Relaxed structures: Fm-3m BaF2(111) on P21/m PbTi3O7(001)

3 cells of BaF2(111) on 2 of PbTi3O7(001), with [11-2] along [1-10]; the film is strained by +1.0% and +0.9% in the plane and −0.7% along its normal. The learned potential PET-MAD placed the film on the substrate, for up to three pairs of terminations. DFT then relaxed up to 6 Å on each side of the interface, with the rest of the substrate held and the rest of the film rigid, and the same atoms of each slab alone.

The interface (18 Ba, 36 F, 56 O, 8 Pb and 24 Ti atoms), relaxed in r2SCAN+rVV10:
142
Lattice="3.8079 6.5848 0 -3.8079 6.5848 0 0 0 56" pbc="T T F"
O -0.954 7.757 7.518
O 2.854 7.757 7.518
Pb 0.947 2.668 7.77
Pb 0.947 9.253 7.77
O -0.954 4.562 8.677
Ti -0.957 6.394 8.724
Ti 2.851 6.394 8.724
O -0.954 11.147 8.677
O -2.86 6.572 9.014
O 0.948 6.572 9.014
O 0.948 2.515 10.082
O 0.948 9.1 10.082
O -0.955 7.141 10.54
O 2.852 7.141 10.54
Ti -2.859 7.363 10.807
Ti 0.949 7.363 10.807
Pb -0.955 3.824 10.928
Pb -0.955 10.409 10.928
O -2.86 5.472 11.53
O 0.949 5.472 11.53
O -2.859 7.718 12.702
O 0.949 7.718 12.702
Ti -2.856 5.727 13.323
Ti 0.952 5.727 13.323
O 0.952 3.81 13.611
O 0.952 10.395 13.611
O -0.952 5.806 13.727
O 2.856 5.806 13.727
Ti 0.952 2.176 14.291
Ti 0.952 8.76 14.291
O -0.952 1.917 14.753
O -0.952 8.502 14.753
O -2.856 6.678 15.201
O 0.952 6.678 15.201
Ti -0.952 6.419 15.662
Ti 2.856 6.419 15.662
O 0.952 2.789 16.227
O 0.952 9.374 16.227
O -0.952 4.785 16.343
O -0.952 11.37 16.343
Ti -0.952 2.868 16.631
Ti -0.952 9.453 16.631
O -0.952 7.479 17.255
O 2.856 7.479 17.255
O -0.952 3.151 18.429
O -0.952 9.736 18.429
Pb 0.952 4.875 18.679
Pb 0.952 11.46 18.679
Ti -0.952 7.86 19.211
Ti 2.856 7.86 19.211
O -2.856 8.067 19.498
O 0.952 8.067 19.498
O -0.952 6.071 19.699
O 2.856 6.071 19.699
O 0.952 4.048 20.868
O 0.952 10.633 20.868
O -0.952 2.053 21.069
O -0.952 8.638 21.069
Ti 0.952 2.26 21.356
Ti 0.952 8.844 21.356
Pb -0.952 5.244 21.887
Pb 2.856 5.244 21.887
O -2.856 6.969 22.138
O 0.952 6.968 22.138
O 0.949 2.629 23.304
O 0.951 9.229 23.314
Ti -2.86 7.236 23.942
Ti 0.952 7.237 23.945
O -2.87 5.317 24.231
O 0.96 5.318 24.193
O -0.953 7.303 24.329
O 2.852 7.295 24.353
Ti 0.956 3.694 24.864
Ti 0.942 10.268 24.878
O -0.962 3.533 25.32
O -0.946 10.081 25.346
O -2.864 8.162 25.794
O 0.953 8.166 25.804
Ti -0.964 7.85 26.308
Ti 2.857 7.825 26.337
O 0.958 4.254 26.787
O 0.943 10.862 26.921
O -0.96 6.244 26.999
Ti -0.948 4.27 27.14
O 2.839 6.249 27.104
Ti -0.981 10.818 27.202
O -0.948 2.454 27.754
O -0.963 9.008 27.773
F -0.583 4.744 28.984
F 2.553 4.591 29.088
Ba 0.962 7.075 29.86
Ba 0.703 2.674 30.084
Ba -2.796 5.152 30.22
F -1.458 7.304 30.72
F 3.308 7.047 30.776
F 1.847 9.419 30.787
F 0.884 4.944 31.205
F 0.846 2.683 32.7
F 0.799 7.276 32.656
F 0.811 11.55 32.702
Ba 2.032 5.027 33.53
Ba 2.103 9.33 33.528
Ba -1.683 7.186 33.552
F -0.456 4.982 34.411
F 3.352 7.176 34.411
F -0.456 9.371 34.411
F 2.082 4.983 36.199
F -1.726 7.178 36.199
F 2.082 9.373 36.199
Ba -0.456 4.982 37.07
Ba 3.352 7.177 37.07
Ba -0.456 9.372 37.07
F 0.813 2.787 37.941
F 0.813 7.176 37.941
F 0.813 11.566 37.941
F -0.457 4.983 39.728
F 3.351 7.178 39.728
F -0.457 9.373 39.728
Ba 0.813 2.787 40.599
Ba 0.813 7.177 40.599
Ba 0.813 11.567 40.599
F 2.083 4.982 41.47
F -1.725 7.177 41.47
F 2.083 9.371 41.47
F 0.812 2.788 43.257
F 0.812 7.178 43.257
F 0.812 11.568 43.257
Ba 2.078 4.982 44.139
Ba -1.73 7.177 44.139
Ba 2.078 9.372 44.139
F -0.455 4.984 45.03
F 3.353 7.179 45.03
F -0.455 9.374 45.03
F 2.081 4.981 46.776
F -1.727 7.176 46.776
F 2.081 9.371 46.776
Ba -0.458 4.979 47.663
Ba 3.35 7.174 47.663
Ba -0.458 9.369 47.663
F 0.815 2.788 48.46
F 0.815 7.178 48.46
F 0.815 11.568 48.46

The strained slab of Fm-3m BaF2(111) alone (18 Ba and 36 F atoms), relaxed in r2SCAN+rVV10:
54
Lattice="3.8079 6.5848 0 -3.8079 6.5848 0 0 0 33.6" pbc="T T F"
F -0.472 4.975 7.175
F 3.336 7.17 7.175
F -0.47 9.364 7.174
Ba 0.795 2.779 7.972
Ba 0.794 7.17 7.972
Ba 0.794 11.559 7.971
F 2.07 4.975 8.856
F -1.739 7.169 8.857
F 2.068 9.365 8.857
F 0.799 2.785 10.603
F 0.798 7.176 10.603
F 0.795 11.565 10.603
Ba 2.071 4.979 11.495
Ba -1.74 7.173 11.493
Ba 2.067 9.371 11.496
F -0.467 4.982 12.377
F 3.341 7.177 12.377
F -0.467 9.372 12.377
F 2.07 4.983 14.164
F -1.737 7.178 14.164
F 2.07 9.373 14.164
Ba -0.467 4.983 15.036
Ba 3.341 7.178 15.036
Ba -0.467 9.373 15.036
F 0.802 2.787 15.907
F 0.802 7.177 15.907
F 0.802 11.566 15.907
F -0.468 4.983 17.694
F 3.34 7.178 17.694
F -0.468 9.373 17.694
Ba 0.802 2.788 18.565
Ba 0.802 7.178 18.565
Ba 0.802 11.567 18.565
F 2.071 4.982 19.436
F -1.737 7.177 19.436
F 2.071 9.372 19.436
F 0.801 2.788 21.223
F 0.801 7.178 21.223
F 0.801 11.568 21.223
Ba 2.066 4.982 22.105
Ba -1.741 7.177 22.105
Ba 2.066 9.372 22.105
F -0.466 4.984 22.996
F 3.342 7.179 22.996
F -0.466 9.374 22.996
F 2.07 4.981 24.742
F -1.738 7.176 24.742
F 2.07 9.371 24.742
Ba -0.469 4.979 25.629
Ba 3.339 7.174 25.629
Ba -0.469 9.369 25.629
F 0.803 2.788 26.426
F 0.803 7.178 26.426
F 0.803 11.568 26.426

The interface (18 Ba, 36 F, 56 O, 8 Pb and 24 Ti atoms), relaxed in r2SCAN+rVV10:
142
Lattice="3.8079 6.5848 0 -3.8079 6.5848 0 0 0 56" pbc="T T F"
O -2.853 7.474 7.146
O 0.955 7.474 7.146
O 0.955 3.872 7.625
O 0.955 10.457 7.625
Ti -2.852 5.826 7.872
Ti 0.956 5.826 7.872
O -0.95 5.766 8.165
O 2.858 5.766 8.165
Ti 0.956 2.302 8.423
Ti 0.956 8.887 8.423
O -0.95 1.983 9.005
O -0.95 8.568 9.005
O -2.853 6.561 9.632
O 0.954 6.561 9.632
Ti -0.949 6.417 10.041
Ti 2.859 6.417 10.041
O 0.954 2.863 10.422
O 0.954 9.448 10.422
O -0.948 4.82 10.755
O -0.948 11.405 10.755
Ti -0.954 2.895 10.888
Ti -0.954 9.48 10.888
O -0.953 7.525 11.552
O 2.855 7.525 11.552
O -0.952 3.151 12.712
O -0.952 9.736 12.712
Pb 0.952 4.875 12.962
Pb 0.952 11.46 12.962
Ti -0.952 7.86 13.493
Ti 2.856 7.86 13.493
O -2.856 8.067 13.78
O 0.952 8.067 13.78
O -0.952 6.071 13.982
O 2.856 6.071 13.982
O 0.952 4.048 15.15
O 0.952 10.633 15.15
O -0.952 2.053 15.352
O -0.952 8.638 15.352
Ti 0.952 2.26 15.639
Ti 0.952 8.844 15.639
Pb -0.952 5.244 16.17
Pb 2.856 5.244 16.17
O -2.856 6.969 16.42
O 0.952 6.968 16.42
O 0.952 2.64 17.594
O 0.952 9.225 17.594
Ti -2.856 7.252 18.218
Ti 0.952 7.252 18.218
O -2.856 5.335 18.507
O 0.952 5.335 18.507
O -0.952 7.33 18.622
O 2.856 7.33 18.622
Ti 0.952 3.701 19.187
Ti 0.952 10.285 19.187
O -0.952 3.442 19.648
O -0.952 10.027 19.648
O -2.856 8.203 20.097
O 0.952 8.203 20.097
Ti -0.952 7.944 20.558
Ti 2.856 7.944 20.558
O 0.952 4.314 21.123
O 0.952 10.899 21.123
O -0.952 6.31 21.238
O 2.856 6.31 21.238
Ti -0.952 4.393 21.527
Ti -0.952 10.977 21.527
O -0.943 2.415 22.15
O -0.96 8.998 22.123
O -0.978 4.651 23.328
O -0.925 11.218 23.322
Pb -2.843 6.359 23.725
Pb 0.932 6.258 23.839
Ti -0.965 2.761 24.065
Ti -0.937 9.308 24.052
O 0.946 2.969 24.394
O 0.964 9.542 24.4
O -0.943 7.564 24.568
O 2.849 7.584 24.623
O -0.95 3.595 25.899
O -0.94 9.998 25.891
O -3.04 5.677 26.116
Ti 0.936 3.725 26.21
O 1.155 5.54 26.211
Ti 0.975 10.449 26.191
Pb 2.878 6.993 26.914
Pb -0.837 7.967 27.277
O 1.05 2.56 27.603
O 0.831 9.582 27.727
F 3.047 6.106 29.359
F -0.766 8.191 29.67
F -0.722 4.014 29.782
Ba 0.486 1.81 30.349
Ba 0.57 10.504 30.302
Ba 0.558 6.064 30.488
F 1.862 3.922 31.268
F -2.061 6.156 31.251
F 1.8 8.28 31.254
F 0.527 1.755 33.013
F 0.55 10.505 33.011
F 0.539 6.109 33.051
Ba 1.827 3.912 33.915
Ba -2.02 6.124 33.89
Ba 1.811 8.333 33.908
F -0.729 3.928 34.778
F 3.079 6.123 34.778
F -0.729 8.318 34.778
F 1.809 3.929 36.565
F -1.999 6.124 36.565
F 1.809 8.319 36.565
Ba -0.729 3.929 37.437
Ba 3.079 6.124 37.437
Ba -0.729 8.318 37.437
F 0.541 1.733 38.307
F 0.541 6.123 38.307
F 0.541 10.512 38.307
F -0.73 3.929 40.094
F 3.078 6.124 40.094
F -0.73 8.319 40.094
Ba 0.54 1.734 40.966
Ba 0.54 6.124 40.966
Ba 0.54 10.513 40.966
F 1.81 3.928 41.837
F -1.998 6.123 41.837
F 1.81 8.318 41.837
F 0.54 1.734 43.624
F 0.54 6.124 43.624
F 0.54 10.514 43.624
Ba 1.805 3.928 44.506
Ba -2.003 6.123 44.506
Ba 1.805 8.318 44.506
F -0.727 3.93 45.397
F 3.08 6.125 45.397
F -0.727 8.32 45.397
F 1.809 3.927 47.143
F -1.999 6.122 47.143
F 1.809 8.317 47.143
Ba -0.73 3.925 48.029
Ba 3.078 6.12 48.029
Ba -0.73 8.315 48.029
F 0.542 1.734 48.827
F 0.542 6.124 48.827
F 0.542 10.514 48.827
